Relaxed structures from a DFT study of S substituting for Ni at the Σ5 (210)[001] symmetric tilt grain boundary in fluorite NiSi2

They can include metastable forms and reference structures, such as a clean host or a free molecule. Learned potentials proposed many of the starting structures, and made any amorphous part.

A slab (84 Ni and 168 Si atoms), relaxed in r2SCAN with the first 42 atoms held:
252
Lattice="10.7722 0 0 5.3861 12.0437 0 0 0 38.74" pbc="T T F"
Si 4.012 5.509 17.195
Si 6.872 5.541 17.186
Si 9.374 5.605 17.165
Si 12.158 5.59 17.237
Si 12.091 11.531 17.195
Si 6.681 11.626 17.165
Si 9.465 11.612 17.237
Si 14.951 11.562 17.186
Ni 5.518 3.776 17.561
Ni 10.69 3.77 17.592
Ni 7.997 9.792 17.592
Ni 13.597 9.798 17.561
Si 9.658 1.778 18.172
Si 6.965 7.8 18.172
Si 6.601 1.78 18.279
Si 3.908 7.803 18.279
Si 2.777 2.06 18.673
Si 10.856 8.082 18.673
Si 12.164 4.05 19.293
Si 4.039 4.059 19.288
Ni 2.717 5.968 19.281
Si 9.471 10.072 19.293
Si 12.118 10.081 19.288
Ni 10.796 11.989 19.281
Si 9.286 4.133 19.361
Si 6.593 10.155 19.361
Si 6.804 3.947 19.474
Si 14.883 9.969 19.474
Ni 10.624 0.05 19.753
Ni 7.931 6.073 19.753
Si 1.223 1.742 20.458
Si 4.324 1.721 20.476
Ni 6.716 1.801 20.549
Si 9.167 1.834 20.487
Si 12.403 7.743 20.476
Ni 4.023 7.823 20.549
Si 9.302 7.764 20.458
Si 6.474 7.856 20.487
Ni 10.736 3.636 21.116
Ni 8.043 9.658 21.116
Ni 5.267 3.76 21.173
Ni 13.346 9.782 21.173
Si 9.516 1.737 6.507
Si 6.825 7.76 6.508
Si 1.119 2.018 6.764
Si 9.201 8.037 6.763
Ni 8.138 5.952 7.137
Ni 5.445 11.975 7.137
Si 9.699 4.135 7.478
Si 6.623 4.195 7.548
Si 7.005 10.157 7.479
Si 14.703 10.217 7.548
Si 4.099 4.177 7.63
Si 12.179 10.199 7.63
Ni 12.174 4.11 7.698
Ni 9.479 10.13 7.698
Ni 8.036 2.37 8.142
Ni 5.343 8.392 8.143
Ni 2.887 2.252 8.203
Ni 10.966 8.275 8.202
Si 4.14 0.369 8.549
Si 12.219 6.391 8.55
Si 6.697 0.51 8.589
Si 4.004 6.532 8.59
Si 1.442 0.54 8.798
Si 9.408 0.557 8.765
Si 6.715 6.578 8.765
Si 9.521 6.562 8.798
Ni 5.393 4.839 9.513
Ni 10.762 4.781 9.515
Ni 8.069 10.803 9.516
Ni 13.473 10.861 9.513
Si 1.409 3.006 9.842
Si 9.488 9.027 9.841
Si 6.737 3.006 9.899
Si 9.412 2.983 9.894
Si 4.044 9.028 9.899
Si 6.719 9.005 9.895
Si 4.094 2.991 9.952
Si 12.173 9.013 9.952
Ni 5.423 1.168 10.507
Ni 13.502 7.19 10.507
Ni 10.792 1.21 10.558
Ni 8.099 7.231 10.558
Si 4.044 5.433 11.185
Si 6.761 5.442 11.184
Si 9.428 5.426 11.175
Si 12.161 5.428 11.155
Si 6.735 11.448 11.175
Si 9.468 11.45 11.155
Si 12.123 11.455 11.185
Si 14.84 11.464 11.184
Ni 8.085 3.612 11.747
Ni 5.392 9.633 11.748
Ni 2.723 3.62 11.785
Ni 10.802 9.642 11.784
Si 1.362 1.839 12.322
Si 4.072 1.802 12.291
Si 6.748 1.8 12.296
Si 9.443 1.826 12.322
Si 4.055 7.822 12.296
Si 6.75 7.848 12.322
Si 12.151 7.824 12.291
Si 9.441 7.861 12.322
Ni 2.72 0.042 12.957
Ni 8.092 0.035 12.978
Ni 5.399 6.057 12.978
Ni 10.799 6.063 12.957
Si 6.737 4.248 13.523
Si 9.454 4.26 13.517
Si 6.761 10.282 13.517
Si 14.816 10.27 13.523
Si 4.058 4.247 13.581
Si 12.137 4.255 13.565
Si 9.444 10.277 13.565
Si 12.137 10.269 13.581
Ni 5.41 2.418 14.077
Ni 10.777 2.451 14.102
Ni 13.489 8.44 14.077
Ni 8.084 8.473 14.102
Si 1.378 0.69 14.747
Si 9.43 0.665 14.745
Si 6.737 6.687 14.745
Si 9.458 6.712 14.747
Si 6.757 0.646 14.756
Si 4.04 0.672 14.778
Si 4.064 6.668 14.756
Si 12.118 6.693 14.778
Ni 8.098 4.904 15.271
Ni 5.404 10.925 15.272
Ni 2.703 4.897 15.37
Ni 10.782 10.919 15.37
Si 4.08 3.053 15.941
Si 6.773 3.056 15.857
Si 9.422 3.098 15.859
Si 4.08 9.077 15.857
Si 6.729 9.12 15.859
Si 12.159 9.075 15.94
Si 12.105 3.087 15.955
Si 9.412 9.109 15.955
Ni 2.688 1.305 16.555
Ni 8.096 1.273 16.565
Ni 5.403 7.295 16.565
Ni 10.767 7.327 16.555
Si 12.155 5.449 21.508
Si 4.003 5.649 21.484
Si 9.464 11.47 21.505
Si 12.081 11.672 21.484
Si 9.382 5.472 21.587
Si 6.692 11.494 21.583
Si 6.71 5.465 21.667
Si 14.79 11.487 21.666
Ni 2.72 1.216 22.196
Ni 10.794 7.238 22.2
Ni 8.159 1.233 22.426
Ni 5.462 7.253 22.426
Si 1.36 3.013 22.839
Si 6.721 3.007 22.784
Si 9.434 9.036 22.84
Si 14.799 9.028 22.787
Si 4.02 3.034 22.881
Si 9.464 3.031 22.936
Si 6.768 9.051 22.931
Si 12.096 9.053 22.88
Ni 8.1 4.836 23.444
Ni 2.677 4.869 23.354
Ni 5.412 10.857 23.435
Ni 10.754 10.893 23.355
Si 1.392 0.597 24.015
Si 4.039 0.621 24.012
Si 9.468 6.618 24.021
Si 12.12 6.638 24.007
Si 6.736 0.592 24.076
Si 9.477 0.595 24.108
Si 4.045 6.612 24.083
Si 6.771 6.615 24.115
Ni 5.39 2.397 24.653
Ni 10.86 2.394 24.688
Ni 8.153 8.417 24.684
Ni 13.467 8.413 24.653
Si 4.047 4.219 25.193
Si 6.739 4.187 25.239
Si 9.464 4.193 25.238
Si 12.173 4.222 25.216
Si 6.756 10.217 25.242
Si 9.468 10.245 25.208
Si 12.129 10.239 25.191
Si 14.818 10.203 25.226
Ni 10.813 5.998 25.792
Ni 8.108 12.023 25.797
Ni 5.38 5.98 25.886
Ni 13.476 12 25.864
Si 9.449 1.755 26.441
Si 6.745 7.784 26.439
Si 9.482 7.782 26.449
Si 1.398 1.761 26.467
Si 4.074 1.774 26.459
Si 6.745 1.774 26.455
Si 4.028 7.792 26.479
Si 12.147 7.788 26.45
Ni 2.755 3.588 27
Ni 8.113 3.554 27.008
Ni 5.386 9.573 27.012
Ni 10.827 9.611 26.991
Si 9.448 5.377 27.593
Si 12.156 5.373 27.593
Si 6.729 11.398 27.59
Si 9.471 11.415 27.578
Si 6.749 5.341 27.675
Si 4.069 5.372 27.726
Si 12.157 11.387 27.679
Si 14.806 11.358 27.695
Ni 10.781 1.114 28.18
Ni 5.417 1.154 28.222
Ni 8.103 7.138 28.152
Ni 13.451 7.183 28.248
Si 1.361 2.917 28.789
Si 6.796 8.959 28.799
Si 9.415 8.96 28.771
Si 4.052 2.948 28.909
Si 9.452 2.904 28.862
Si 6.781 2.96 28.908
Si 12.1 8.973 28.892
Si 4.057 8.983 28.962
Ni 8.109 10.781 29.231
Ni 10.808 4.734 29.269
Ni 5.446 4.755 29.439
Ni 13.453 10.753 29.457
Si 3.997 0.483 29.989
Si 12.054 6.522 30.027
Si 4.128 6.618 30.049
Si 6.771 0.519 30.059
Si 9.497 0.491 30.091
Si 6.836 6.541 30.072
Si 1.221 0.364 30.215
Si 9.304 6.396 30.179
Ni 2.566 2.196 30.537
Ni 5.57 8.35 30.508
Ni 10.619 8.25 30.531
Ni 8.158 2.3 30.598
Si 11.91 3.957 31.181
Si 9.494 4.111 31.186
Si 6.904 10.1 31.199
Si 9.356 10.142 31.175
Si 12.067 10.067 31.279
Si 4.97 3.8 31.43
Ni 10.717 11.932 31.702
Si 2.766 6.006 31.913
Si 6.447 1.926 32.081
Si 4.025 1.704 32.256
Si 11.985 7.83 32.313
Ni 2.999 3.836 32.377

A slab (83 Ni, 1 S and 168 Si atoms), relaxed in r2SCAN with the first 42 atoms held:
252
Lattice="10.7722 0 0 5.3861 12.0437 0 0 0 38.74" pbc="T T F"
Si 4.012 5.509 17.195
Si 6.872 5.541 17.186
Si 9.374 5.605 17.165
Si 12.158 5.59 17.237
Si 12.091 11.531 17.195
Si 6.681 11.626 17.165
Si 9.465 11.612 17.237
Si 14.951 11.562 17.186
Ni 5.518 3.776 17.561
Ni 10.69 3.77 17.592
Ni 7.997 9.792 17.592
Ni 13.597 9.798 17.561
Si 9.658 1.778 18.172
Si 6.965 7.8 18.172
Si 6.601 1.78 18.279
Si 3.908 7.803 18.279
Si 2.777 2.06 18.673
Si 10.856 8.082 18.673
Si 12.164 4.05 19.293
Si 4.039 4.059 19.288
Ni 2.717 5.968 19.281
Si 9.471 10.072 19.293
Si 12.118 10.081 19.288
Ni 10.796 11.989 19.281
Si 9.286 4.133 19.361
Si 6.593 10.155 19.361
Si 6.804 3.947 19.474
Si 14.883 9.969 19.474
Ni 10.624 0.05 19.753
Ni 7.931 6.073 19.753
Si 1.223 1.742 20.458
Si 4.324 1.721 20.476
Ni 6.716 1.801 20.549
Si 9.167 1.834 20.487
Si 12.403 7.743 20.476
Ni 4.023 7.823 20.549
Si 9.302 7.764 20.458
Si 6.474 7.856 20.487
Ni 10.736 3.636 21.116
Ni 8.043 9.658 21.116
Ni 5.267 3.76 21.173
Ni 13.346 9.782 21.173
Si 9.517 1.739 6.508
Si 6.821 7.76 6.506
Si 1.121 2.018 6.763
Si 9.196 8.043 6.765
Ni 8.137 5.955 7.137
Ni 5.445 11.976 7.136
Si 9.698 4.138 7.479
Si 6.623 4.197 7.548
Si 7.006 10.158 7.477
Si 14.701 10.219 7.548
Si 4.099 4.179 7.63
Si 12.178 10.201 7.63
Ni 12.171 4.111 7.698
Ni 9.482 10.135 7.699
Ni 8.036 2.372 8.143
Ni 5.342 8.394 8.142
Ni 2.886 2.255 8.202
Ni 10.965 8.276 8.202
Si 12.218 6.393 8.549
Si 4.14 0.372 8.55
Si 6.696 0.513 8.59
Si 4.003 6.534 8.589
Si 1.441 0.542 8.798
Si 9.408 0.559 8.764
Si 6.714 6.581 8.764
Si 9.52 6.564 8.798
Ni 5.393 4.841 9.513
Ni 10.762 4.783 9.516
Ni 8.069 10.805 9.515
Ni 13.472 10.863 9.512
Si 1.409 3.008 9.841
Si 9.488 9.03 9.842
Si 6.737 3.008 9.899
Si 9.412 2.986 9.894
Si 4.043 9.03 9.899
Si 6.718 9.007 9.893
Si 4.093 2.993 9.952
Si 12.172 9.014 9.951
Ni 5.422 1.17 10.507
Ni 13.502 7.192 10.506
Ni 10.792 1.211 10.558
Ni 8.099 7.234 10.557
Si 4.044 5.435 11.184
Si 6.76 5.444 11.184
Si 9.428 5.428 11.175
Si 12.16 5.431 11.155
Si 6.735 11.45 11.174
Si 9.467 11.452 11.155
Si 12.123 11.457 11.184
Si 14.839 11.465 11.184
Ni 8.085 3.614 11.747
Ni 5.392 9.635 11.746
Ni 2.722 3.622 11.785
Ni 10.802 9.644 11.784
Si 1.362 1.841 12.322
Si 4.071 1.804 12.291
Si 6.748 1.802 12.296
Si 9.443 1.828 12.323
Si 4.054 7.824 12.295
Si 6.75 7.85 12.322
Si 12.151 7.825 12.291
Si 9.441 7.863 12.321
Ni 2.719 0.043 12.957
Ni 8.092 0.037 12.977
Ni 5.399 6.059 12.977
Ni 10.798 6.066 12.958
Si 6.737 4.25 13.523
Si 9.454 4.261 13.517
Si 6.761 10.283 13.516
Si 14.816 10.271 13.522
Si 4.058 4.249 13.581
Si 12.136 4.256 13.565
Si 9.443 10.278 13.565
Si 12.137 10.27 13.58
Ni 5.41 2.42 14.076
Ni 10.777 2.453 14.103
Ni 13.489 8.441 14.076
Ni 8.084 8.474 14.102
Si 1.378 0.691 14.747
Si 9.43 0.666 14.745
Si 6.736 6.688 14.745
Si 9.457 6.714 14.747
Si 6.756 0.647 14.755
Si 4.04 0.673 14.778
Si 4.064 6.669 14.756
Si 12.119 6.695 14.778
Ni 8.097 4.905 15.271
Ni 5.404 10.926 15.271
Ni 2.702 4.898 15.369
Ni 10.782 10.92 15.369
Si 4.079 3.054 15.94
Si 6.773 3.056 15.857
Si 9.421 3.099 15.859
Si 4.08 9.078 15.856
Si 6.729 9.12 15.859
Si 12.159 9.076 15.939
Si 12.106 3.088 15.955
Si 9.412 9.11 15.955
Ni 2.688 1.305 16.555
Ni 8.096 1.273 16.564
Ni 5.403 7.295 16.566
Ni 10.767 7.327 16.556
Si 12.158 5.449 21.511
Si 3.995 5.645 21.482
Si 9.455 11.475 21.499
Si 12.08 11.67 21.483
Si 9.379 5.47 21.59
Si 6.695 11.496 21.581
Si 6.719 5.459 21.672
Si 14.79 11.485 21.661
Ni 2.713 1.227 22.201
Ni 10.792 7.23 22.21
Ni 8.161 1.235 22.405
Ni 5.463 7.236 22.43
Si 6.726 3.006 22.785
Si 9.43 9.026 22.84
Si 14.802 9.021 22.769
Si 4.019 3.042 22.883
Si 9.464 3.025 22.948
Si 12.118 3.015 22.86
Si 6.768 9.038 22.927
Si 12.089 9.053 22.866
Ni 10.742 10.894 23.346
Ni 2.671 4.869 23.376
Ni 5.415 10.851 23.426
Ni 8.109 4.827 23.455
Si 1.377 0.601 24.012
Si 4.038 0.628 24.007
Si 6.729 0.601 24.042
Si 9.474 6.603 24.042
Si 12.107 6.631 24.031
Si 9.478 0.599 24.081
Si 4.053 6.604 24.093
Si 6.77 6.596 24.124
Ni 13.468 8.416 24.623
Ni 5.401 2.4 24.656
Ni 10.83 2.387 24.729
Ni 8.149 8.395 24.68
Si 4.049 4.213 25.208
Si 12.157 4.218 25.233
Si 6.77 10.206 25.219
Si 9.447 10.237 25.186
Si 12.122 10.234 25.165
Si 14.819 10.203 25.203
Si 6.756 4.183 25.259
Si 9.442 4.197 25.285
Ni 10.804 5.983 25.85
Ni 8.092 12.031 25.783
Ni 13.469 12.017 25.799
Ni 5.401 5.956 25.919
Si 4.062 1.768 26.431
Si 4.04 7.783 26.423
Si 12.153 7.786 26.422
Si 1.373 1.748 26.494
Si 6.757 1.787 26.46
Si 9.428 1.753 26.493
Si 9.446 7.748 26.472
Si 6.777 7.754 26.462
Ni 10.798 9.58 26.949
Ni 2.74 3.577 27.002
Ni 5.414 9.556 26.986
Ni 8.094 3.572 27.081
Si 9.472 11.398 27.538
Si 12.171 5.379 27.642
Si 6.72 11.399 27.573
Si 12.111 11.399 27.564
Si 14.834 11.381 27.574
Si 4.06 5.36 27.734
Si 9.476 5.356 27.696
Si 6.699 5.332 27.788
Ni 5.407 1.159 28.205
Ni 8.101 7.106 28.241
Ni 13.488 7.188 28.199
Ni 10.756 1.105 28.267
Si 1.375 2.91 28.795
Si 6.775 8.925 28.823
Si 9.428 8.941 28.773
Si 4.059 8.974 28.837
Si 12.1 8.957 28.827
Si 4.022 2.922 28.863
Si 9.47 2.962 28.928
Si 6.729 2.987 28.975
Ni 8.113 10.727 29.161
Ni 13.461 10.758 29.209
Ni 10.904 4.752 29.39
Ni 5.305 4.758 29.563
Si 4.003 0.42 29.942
Si 6.815 0.491 30.001
Si 12.083 6.62 30.034
Si 4.095 6.674 30.091
Si 1.285 0.316 30.157
Si 9.447 0.416 30.223
Si 6.778 6.605 30.164
Si 9.35 6.458 30.275
Ni 2.606 2.131 30.525
Ni 10.688 8.374 30.52
Ni 8.133 2.294 30.625
Ni 5.439 8.53 30.573
Si 9.335 10.132 31.143
Si 12.181 10.145 31.138
Si 11.882 3.712 31.243
Si 6.934 10.183 31.171
Si 14.649 10.187 31.18
Si 4.317 3.633 31.326
Si 9.503 4.098 31.269
Ni 10.775 11.907 31.604
Si 6.343 1.997 32.044
Si 13.445 6.931 32.016
Si 3.971 1.453 32.316
S 2.661 4.726 32.537

A slab (84 Ni and 168 Si atoms), relaxed in r2SCAN with the first 42 atoms held:
252
Lattice="10.7722 0 0 5.3861 12.0437 0 0 0 38.74" pbc="T T F"
Si 4.012 5.509 17.195
Si 6.872 5.541 17.186
Si 9.374 5.605 17.165
Si 12.158 5.59 17.237
Si 12.091 11.531 17.195
Si 6.681 11.626 17.165
Si 9.465 11.612 17.237
Si 14.951 11.562 17.186
Ni 5.518 3.776 17.561
Ni 10.69 3.77 17.592
Ni 7.997 9.792 17.592
Ni 13.597 9.798 17.561
Si 9.658 1.778 18.172
Si 6.965 7.8 18.172
Si 6.601 1.78 18.279
Si 3.908 7.803 18.279
Si 2.777 2.06 18.673
Si 10.856 8.082 18.673
Si 12.164 4.05 19.293
Si 4.039 4.059 19.288
Ni 2.717 5.968 19.281
Si 9.471 10.072 19.293
Si 12.118 10.081 19.288
Ni 10.796 11.989 19.281
Si 9.286 4.133 19.361
Si 6.593 10.155 19.361
Si 6.804 3.947 19.474
Si 14.883 9.969 19.474
Ni 10.624 0.05 19.753
Ni 7.931 6.073 19.753
Si 1.223 1.742 20.458
Si 4.324 1.721 20.476
Ni 6.716 1.801 20.549
Si 9.167 1.834 20.487
Si 12.403 7.743 20.476
Ni 4.023 7.823 20.549
Si 9.302 7.764 20.458
Si 6.474 7.856 20.487
Ni 10.736 3.636 21.116
Ni 8.043 9.658 21.116
Ni 5.267 3.76 21.173
Ni 13.346 9.782 21.173
Si 9.517 1.738 6.508
Si 6.824 7.76 6.508
Si 1.121 2.017 6.763
Si 9.2 8.039 6.763
Ni 8.138 5.953 7.137
Ni 5.445 11.975 7.137
Si 9.698 4.136 7.478
Si 6.623 4.196 7.548
Si 7.005 10.158 7.478
Si 14.702 10.218 7.548
Si 4.1 4.178 7.63
Si 12.179 10.199 7.63
Ni 12.173 4.11 7.698
Ni 9.479 10.132 7.698
Ni 8.036 2.371 8.142
Ni 5.343 8.392 8.143
Ni 2.887 2.253 8.203
Ni 10.966 8.275 8.202
Si 4.14 0.37 8.55
Si 12.219 6.391 8.549
Si 6.697 0.511 8.589
Si 4.003 6.533 8.589
Si 1.442 0.541 8.798
Si 9.408 0.558 8.765
Si 6.715 6.579 8.764
Si 9.521 6.563 8.798
Ni 5.393 4.839 9.513
Ni 10.762 4.782 9.516
Ni 8.069 10.804 9.516
Ni 13.473 10.861 9.513
Si 1.409 3.006 9.841
Si 9.488 9.028 9.841
Si 6.737 3.007 9.899
Si 9.412 2.984 9.894
Si 4.044 9.029 9.899
Si 6.719 9.006 9.894
Si 4.093 2.991 9.952
Si 12.172 9.013 9.951
Ni 5.423 1.168 10.507
Ni 13.502 7.19 10.507
Ni 10.792 1.21 10.558
Ni 8.099 7.232 10.558
Si 4.044 5.434 11.184
Si 6.761 5.442 11.184
Si 9.428 5.427 11.175
Si 12.16 5.429 11.154
Si 6.735 11.448 11.175
Si 9.468 11.451 11.155
Si 12.123 11.456 11.185
Si 14.84 11.464 11.184
Ni 8.085 3.612 11.747
Ni 5.392 9.634 11.747
Ni 2.723 3.621 11.784
Ni 10.802 9.643 11.785
Si 1.362 1.84 12.322
Si 4.072 1.803 12.291
Si 6.748 1.8 12.296
Si 9.443 1.827 12.323
Si 4.055 7.822 12.296
Si 6.75 7.849 12.322
Si 12.151 7.824 12.291
Si 9.441 7.861 12.322
Ni 2.72 0.042 12.957
Ni 8.092 0.036 12.978
Ni 5.399 6.058 12.977
Ni 10.799 6.064 12.957
Si 6.737 4.248 13.523
Si 9.454 4.26 13.517
Si 6.761 10.282 13.517
Si 14.816 10.27 13.523
Si 4.058 4.247 13.581
Si 12.136 4.255 13.565
Si 9.443 10.277 13.565
Si 12.137 10.269 13.581
Ni 5.41 2.419 14.076
Ni 10.777 2.452 14.103
Ni 13.489 8.44 14.076
Ni 8.084 8.473 14.102
Si 1.378 0.691 14.747
Si 9.43 0.666 14.745
Si 6.737 6.688 14.745
Si 9.457 6.713 14.747
Si 6.757 0.647 14.755
Si 4.04 0.672 14.778
Si 4.064 6.668 14.756
Si 12.119 6.694 14.778
Ni 8.097 4.904 15.271
Ni 5.405 10.926 15.271
Ni 2.702 4.897 15.369
Ni 10.781 10.919 15.369
Si 4.08 3.053 15.941
Si 6.773 3.056 15.857
Si 9.421 3.099 15.859
Si 4.08 9.078 15.856
Si 6.729 9.12 15.859
Si 12.159 9.075 15.94
Si 12.106 3.087 15.956
Si 9.412 9.109 15.955
Ni 2.688 1.305 16.555
Ni 8.096 1.273 16.565
Ni 5.403 7.295 16.565
Ni 10.767 7.327 16.555
Si 12.155 5.452 21.508
Si 3.998 5.647 21.484
Si 9.46 11.473 21.501
Si 12.082 11.673 21.484
Si 9.382 5.474 21.584
Si 6.693 11.494 21.582
Si 6.715 5.465 21.666
Si 14.79 11.488 21.664
Ni 2.716 1.221 22.197
Ni 10.793 7.237 22.203
Ni 8.162 1.24 22.413
Ni 5.461 7.246 22.426
Si 6.724 3.009 22.784
Si 9.431 9.032 22.84
Si 14.799 9.023 22.785
Si 1.355 3.016 22.853
Si 4.014 3.042 22.88
Si 9.469 3.029 22.945
Si 6.767 9.045 22.928
Si 12.096 9.052 22.881
Ni 8.108 4.838 23.443
Ni 2.671 4.875 23.363
Ni 5.415 10.855 23.433
Ni 10.746 10.895 23.352
Si 1.387 0.6 24.015
Si 4.034 0.625 24.011
Si 9.473 6.617 24.031
Si 12.112 6.639 24.02
Si 6.729 0.604 24.051
Si 9.484 0.603 24.088
Si 4.049 6.61 24.087
Si 6.771 6.609 24.115
Ni 5.385 2.4 24.652
Ni 10.856 2.39 24.717
Ni 8.147 8.408 24.683
Ni 13.466 8.411 24.659
Si 4.042 4.22 25.201
Si 6.745 4.187 25.235
Si 9.465 4.202 25.247
Si 12.166 4.229 25.227
Si 6.762 10.212 25.233
Si 9.456 10.242 25.199
Si 12.126 10.243 25.176
Si 14.817 10.207 25.214
Ni 10.81 6.003 25.823
Ni 8.099 12.029 25.795
Ni 13.474 12.02 25.811
Ni 5.394 5.972 25.895
Si 4.061 1.78 26.449
Si 6.749 1.784 26.448
Si 9.45 1.747 26.473
Si 1.388 1.755 26.497
Si 4.029 7.771 26.469
Si 6.763 7.775 26.455
Si 9.466 7.78 26.462
Si 12.156 7.782 26.471
Ni 2.74 3.593 27.003
Ni 8.113 3.561 27.002
Ni 5.394 9.563 27.002
Ni 10.812 9.602 26.962
Si 9.437 5.381 27.618
Si 12.153 5.384 27.641
Si 6.726 11.393 27.582
Si 9.477 11.409 27.559
Si 12.119 11.411 27.586
Si 14.822 11.383 27.601
Si 4.076 5.371 27.734
Si 6.766 5.354 27.692
Ni 5.412 1.165 28.217
Ni 8.112 7.155 28.21
Ni 10.77 1.091 28.254
Ni 13.475 7.162 28.288
Si 1.349 2.933 28.797
Si 6.767 8.949 28.833
Si 9.448 8.958 28.795
Si 9.447 2.932 28.867
Si 4.071 2.967 28.881
Si 6.792 2.975 28.923
Si 4.041 8.972 28.872
Si 12.102 8.957 28.855
Ni 8.118 10.753 29.196
Ni 10.785 4.754 29.294
Ni 13.446 10.759 29.255
Ni 5.458 4.795 29.444
Si 3.989 0.473 29.976
Si 6.784 0.488 30.035
Si 12.079 6.514 30.133
Si 4.122 6.598 30.124
Si 6.796 6.629 30.117
Si 1.301 0.371 30.182
Si 9.483 0.393 30.233
Si 9.324 6.466 30.265
Ni 2.611 2.214 30.515
Ni 10.71 8.339 30.548
Ni 8.174 2.255 30.6
Ni 5.43 8.495 30.587
Si 11.917 3.968 31.166
Si 9.48 4.106 31.192
Si 9.342 10.136 31.164
Si 12.153 10.134 31.179
Si 6.92 10.184 31.176
Si 14.652 10.16 31.212
Si 4.749 3.759 31.319
Ni 10.719 11.934 31.669
Si 6.414 1.988 32.041
Si 2.768 5.846 31.956
Si 4.017 1.643 32.323
Ni 2.907 3.689 32.47
